Relaxed surfaces of Ca5Pt3 (P63/mcm)

Miller indices refer to the conventional cell with roughly a = 8.5 Å, c = 6.4 Å. A slab's termination, or an adsorbate's site, needn't be the most stable one. Unless it was free, the lattice is the bulk crystal's, which may come from another functional.

A (0001) slab (40 Ca and 24 Pt atoms), relaxed in r2SCAN:
64
Lattice="8.4732 0 0 0 14.6761 0 0 0 27.8495" pbc="T T F"
Ca 8.302 9.923 7.491
Ca 4.065 12.091 7.491
Ca 1.177 1.976 9.124
Ca 5.414 5.362 9.124
Pt 2.446 10.269 9.163
Pt 6.683 11.745 9.163
Ca 1.996 7.392 9.262
Pt 7.502 7.55 9.347
Pt 3.266 14.464 9.347
Ca 6.233 14.623 9.262
Ca 5.23 9.243 9.458
Ca 0.993 12.771 9.458
Pt 6.926 2.791 9.716
Pt 2.689 4.547 9.716
Ca 4.269 2.321 10.481
Ca 0.032 5.017 10.481
Ca 8.424 9.827 10.798
Ca 4.188 12.187 10.798
Pt 1.758 2.92 12.036
Pt 5.995 4.418 12.036
Ca 2.249 0.029 12.347
Ca 6.486 7.309 12.347
Ca 7.463 1.869 12.377
Ca 3.226 5.469 12.377
Pt 0.932 7.368 12.367
Ca 3.022 9.313 12.448
Ca 7.259 12.701 12.448
Pt 5.168 14.646 12.367
Pt 5.781 10.153 12.47
Pt 1.545 11.861 12.47
Ca 4.307 2.472 13.776
Ca 0.07 4.866 13.776
Ca 8.403 9.81 14.073
Ca 4.166 12.204 14.073
Ca 1.215 1.975 15.402
Pt 6.929 2.815 15.379
Pt 2.692 4.523 15.379
Ca 5.451 5.363 15.402
Pt 3.305 0.03 15.483
Pt 7.541 7.308 15.483
Ca 1.987 7.367 15.502
Ca 5.247 9.207 15.472
Ca 1.011 12.807 15.472
Ca 6.224 14.647 15.502
Pt 2.478 10.258 15.813
Pt 6.715 11.756 15.813
Ca 4.285 2.489 17.051
Ca 0.049 4.849 17.051
Ca 8.441 9.659 17.368
Ca 4.205 12.355 17.368
Pt 5.784 10.129 18.133
Pt 1.548 11.885 18.133
Ca 7.48 1.905 18.392
Ca 3.244 5.433 18.392
Pt 5.207 0.212 18.502
Pt 0.971 7.126 18.502
Ca 2.241 0.054 18.588
Ca 6.477 7.285 18.588
Pt 1.791 2.931 18.686
Pt 6.027 4.407 18.686
Ca 3.059 9.314 18.725
Ca 7.296 12.7 18.725
Ca 4.408 2.585 20.359
Ca 0.171 4.753 20.359

A (0001) slab (20 Ca and 12 Pt atoms), relaxed in r2SCAN with the first 16 atoms held:
32
Lattice="8.4732 0 0 -4.2366 7.338 0 0 0 26.2458" pbc="T T F"
Pt 3.303 0 10.717
Ca 6.245 0 10.717
Ca 1.114 1.93 10.717
Pt -1.652 2.861 10.717
Pt 2.585 4.477 10.717
Ca -3.123 5.408 10.717
Ca 4.237 2.446 12.321
Ca 0 4.892 12.321
Ca 2.228 0 13.925
Pt 5.17 0 13.925
Ca -1.114 1.93 13.925
Pt 1.652 2.861 13.925
Pt -2.585 4.477 13.925
Ca 3.123 5.408 13.925
Ca 4.237 2.446 15.528
Ca 0 4.892 15.528
Ca 2.294 0 7.616
Ca -1.147 1.986 7.616
Ca 3.09 5.352 7.616
Pt 5.28 0 8.017
Pt 1.597 2.766 8.017
Pt -2.64 4.572 8.017
Ca 4.237 2.446 9.026
Ca 0 4.892 9.026
Ca 6.272 0 16.956
Ca 1.1 1.906 16.956
Ca -3.136 5.432 16.956
Pt 3.387 0 17.145
Pt -1.694 2.933 17.145
Pt 2.543 4.405 17.145
Ca 4.237 2.446 18.838
Ca 0 4.892 18.838

A (11-22) slab (50 Ca and 30 Pt atoms), relaxed in r2SCAN:
80
Lattice="10.6276 0 0 0 14.6761 0 0 0 26.6795" pbc="T T F"
Ca 2.088 1.822 7.784
Ca 9.155 2.688 7.808
Ca 9.155 11.988 7.808
Ca 2.088 12.854 7.784
Ca 3.995 4.959 7.95
Ca 3.995 9.717 7.95
Pt 8.043 0 8.121
Ca 1.248 7.338 8.283
Ca 6.768 7.338 8.519
Pt 6.973 4.447 8.551
Pt 6.973 10.23 8.551
Pt 0.062 0 8.696
Pt 1.157 4.349 8.807
Pt 1.157 10.327 8.807
Ca 5.895 1.851 8.956
Ca 5.895 12.825 8.956
Pt 3.949 7.338 9.678
Pt 3.366 2.9 10.165
Ca 9.347 5.347 10.224
Ca 9.347 9.329 10.224
Pt 3.366 11.776 10.165
Ca 0.37 2.286 10.725
Ca 0.37 12.39 10.725
Ca 8.523 0 10.847
Ca 3.125 0 10.906
Pt 7.962 2.906 10.91
Ca 5.61 4.977 10.88
Ca 5.61 9.699 10.88
Pt 7.962 11.77 10.91
Ca 2.333 5.428 11.333
Ca 2.333 9.248 11.333
Pt 7.581 7.338 11.561
Pt 0.812 0 12.754
Ca 5.896 1.936 12.75
Ca 5.896 12.74 12.75
Pt 0.116 4.482 12.954
Pt 0.116 10.194 12.954
Ca 10.211 7.338 13.224
Ca 2.43 2.544 13.34
Ca 7.744 4.813 13.34
Ca 7.744 9.864 13.34
Ca 2.43 12.132 13.34
Ca 5.277 7.338 13.456
Pt 4.744 4.482 13.726
Pt 4.744 10.194 13.726
Pt 4.048 0 13.925
Ca 9.592 1.936 13.929
Ca 9.592 12.74 13.929
Pt 7.906 7.338 15.118
Ca 2.527 5.428 15.347
Ca 2.527 9.248 15.347
Ca 1.735 0 15.774
Ca 6.964 0 15.832
Pt 7.526 2.906 15.77
Ca 9.878 4.977 15.8
Ca 9.878 9.699 15.8
Pt 7.526 11.77 15.77
Ca 4.491 2.286 15.955
Ca 4.491 12.39 15.955
Pt 1.494 2.9 16.515
Ca 6.141 5.347 16.456
Ca 6.141 9.329 16.456
Pt 1.494 11.776 16.515
Pt 0.911 7.338 17.002
Ca 9.593 1.851 17.723
Ca 9.593 12.825 17.723
Pt 3.703 4.349 17.873
Pt 3.703 10.327 17.873
Pt 4.798 0 17.983
Pt 8.515 4.447 18.128
Pt 8.515 10.23 18.128
Ca 8.72 7.338 18.16
Ca 3.612 7.338 18.396
Pt 7.445 0 18.559
Ca 0.866 4.959 18.729
Ca 0.866 9.717 18.729
Ca 2.772 1.822 18.895
Ca 6.333 2.688 18.872
Ca 6.333 11.988 18.872
Ca 2.772 12.854 18.895

A (10-12) slab (40 Ca and 24 Pt atoms), relaxed in r2SCAN:
64
Lattice="8.4732 0 0 0 16.0168 0 0 0 26.1283" pbc="T T F"
Ca 4.349 0.567 7.948
Ca 8.361 8.576 7.948
Ca 7.364 5.004 8.126
Ca 5.345 13.012 8.126
Pt 1.42 6.225 8.289
Pt 2.816 14.233 8.289
Ca 4.173 6.31 8.712
Ca 0.064 14.318 8.712
Ca 2.215 3.433 8.833
Ca 2.021 11.441 8.833
Pt 5.105 3.424 9.162
Pt 7.605 11.433 9.162
Pt 1.783 0.6 9.705
Ca 7.43 1.631 9.651
Pt 2.453 8.608 9.705
Ca 5.28 9.64 9.651
Pt 6.708 7.135 10.062
Pt 6.002 15.144 10.062
Ca 1.033 6.306 11.023
Ca 3.204 14.315 11.023
Ca 4.32 1.507 11.142
Ca 8.39 9.516 11.142
Pt 3.363 4.438 11.437
Pt 0.873 12.446 11.437
Ca 6.237 4.6 11.658
Ca 6.473 12.608 11.658
Ca 4.227 7.323 11.983
Ca 0.009 15.331 11.983
Ca 1.232 2.636 12.236
Ca 3.005 10.645 12.236
Pt 6.919 1.941 12.731
Pt 5.791 9.95 12.731
Pt 2.682 0.327 13.397
Pt 1.554 8.335 13.397
Ca 7.241 7.64 13.893
Ca 5.468 15.649 13.893
Ca 4.246 2.954 14.145
Ca 8.464 10.962 14.145
Ca 2.236 5.676 14.47
Ca 2.001 13.685 14.47
Pt 5.11 5.839 14.692
Pt 7.6 13.847 14.692
Ca 0.083 0.761 14.986
Ca 4.153 8.769 14.986
Ca 7.441 3.97 15.105
Ca 5.269 11.979 15.105
Pt 1.765 3.141 16.066
Pt 2.472 11.15 16.066
Pt 6.02 1.669 16.423
Pt 6.69 9.677 16.423
Ca 3.194 0.637 16.477
Ca 1.043 8.645 16.477
Pt 3.369 6.852 16.966
Pt 0.868 14.861 16.966
Ca 6.258 6.844 17.296
Ca 6.452 14.852 17.296
Ca 4.3 3.967 17.416
Ca 8.41 11.975 17.416
Pt 7.053 4.052 17.839
Pt 5.657 12.06 17.839
Ca 1.109 5.273 18.003
Ca 3.128 13.281 18.003
Ca 0.112 1.701 18.181
Ca 4.124 9.709 18.181

A (10-11) slab (30 Ca and 18 Pt atoms), relaxed in r2SCAN with the first 18 atoms held:
48
Lattice="8.4732 0 0 4.2366 9.7466 0 0 0 29.3835" pbc="T T F"
Ca 9.587 8.841 12.214
Ca 7.359 3.825 12.34
Pt 1.652 3.124 12.952
Ca 8.473 0.539 13.082
Pt 3.303 7.388 13.484
Ca 6.245 7.388 13.484
Ca 4.237 4.491 13.887
Pt 5.888 1.907 14.016
Ca 3.123 1.205 14.629
Ca 9.587 5.936 14.754
Pt 6.822 5.234 15.367
Ca 8.473 2.65 15.497
Pt 5.17 9.499 15.899
Ca 10.701 9.499 15.899
Ca 4.237 6.602 16.302
Pt 2.585 4.018 16.431
Ca 5.351 3.316 17.044
Ca 7.359 8.047 17.169
Ca 11.877 9.585 7.619
Ca 3.766 6.025 8.076
Ca 4.101 0.371 8.589
Pt 5.82 8.821 8.692
Ca 6.322 3.303 8.797
Pt 3.534 3.367 9.132
Pt 10.295 7.89 9.418
Ca 7.51 6.828 9.765
Ca 1.152 1.828 10.012
Pt 6.777 0.824 10.191
Pt 5.2 5.112 10.758
Ca 4.293 7.963 10.775
Ca 10.692 5.31 11.111
Pt 6.833 9.4 11.378
Ca 4.318 2.176 11.501
Ca 8.392 4.965 17.883
Pt 10.114 7.487 18.005
Ca 2.018 1.831 18.272
Pt 7.51 2.029 18.626
Ca 4.18 8.925 18.608
Pt 5.933 6.317 19.193
Ca 3.084 5.313 19.371
Ca 5.2 0.313 19.619
Pt 6.651 8.998 19.966
Pt 9.176 3.774 20.251
Ca 6.388 3.838 20.586
Pt 11.126 8.067 20.692
Ca 8.609 6.77 20.794
Ca 8.944 1.116 21.308
Ca 5.07 7.303 21.765
